Relaxed point defects in Ti3CO (C2/c)

Each is one defect in a periodic cell, named by the atoms that it adds and removes. Nearby atoms may have rearranged, and its site needn't be the most stable one. Unless it was free, the lattice is the bulk crystal's, which may come from another functional.

One interstitial He atom (C12HeO12Ti36), relaxed in r2SCAN with the lattice free:
61
Lattice="-9.2485 0.0074 -5.2094 -3.5189 4.5294 -10.4002 -7.0297 0.0024 -20.8022" pbc="T T T"
Ti -16.719 3.813 -31.981
C -13.074 3.762 -31.148
Ti -12.2 3.818 -29.255
Ti -17.07 2.244 -29.161
Ti -14.765 3.824 -27.841
O -16.106 2.241 -27.32
O -11.105 3.828 -27.307
Ti -12.538 2.338 -26.571
C -13.834 3.785 -25.954
Ti -15.166 2.257 -25.465
Ti -10.014 3.899 -25.29
O -11.481 2.323 -24.723
Ti -12.807 0.735 -24.207
Ti -12.934 3.825 -24.055
C -9.127 3.769 -23.437
C -9.181 0.769 -23.337
Ti -10.508 2.308 -22.857
O -11.839 3.837 -22.119
Ti -8.191 3.817 -21.578
Ti -8.309 0.73 -21.447
Ti -13.164 2.305 -21.352
C -14.48 0.79 -20.864
Ti -10.751 3.812 -20.154
Ti -10.866 0.727 -20.038
O -7.221 0.697 -19.502
O -12.207 2.309 -19.509
Ti -13.544 0.74 -18.977
Ti -13.676 3.798 -18.848
Ti -8.546 2.235 -18.743
C -9.872 3.769 -18.258
C -9.933 0.778 -18.163
Ti -11.247 2.306 -17.667
Ti -6.122 0.741 -17.56
Ti -6.232 3.784 -17.45
O -7.587 2.234 -16.896
O -12.585 3.851 -16.91
Ti -8.941 3.819 -16.389
Ti -9.048 0.743 -16.261
C -5.294 3.759 -15.566
Ti -6.613 2.237 -15.067
Ti -11.503 3.834 -14.984
Ti -11.595 0.74 -14.847
O -7.956 0.719 -14.302
Ti -9.275 2.244 -13.561
C -10.591 3.787 -13.078
C -10.664 0.778 -12.964
Ti -6.857 0.743 -12.351
Ti -7 3.819 -12.204
O -8.329 2.238 -11.704
Ti -9.761 0.714 -11.066
Ti -4.666 2.302 -10.952
C -5.979 0.776 -10.445
Ti -7.363 2.231 -9.864
O -8.699 0.7 -9.108
O -3.693 2.308 -9.124
Ti -5.026 0.712 -8.578
Ti -2.699 2.342 -7.348
Ti -7.612 0.736 -7.165
He -3.362 1.898 -5.688
C -6.74 0.787 -5.259
Ti -3.111 0.628 -4.337
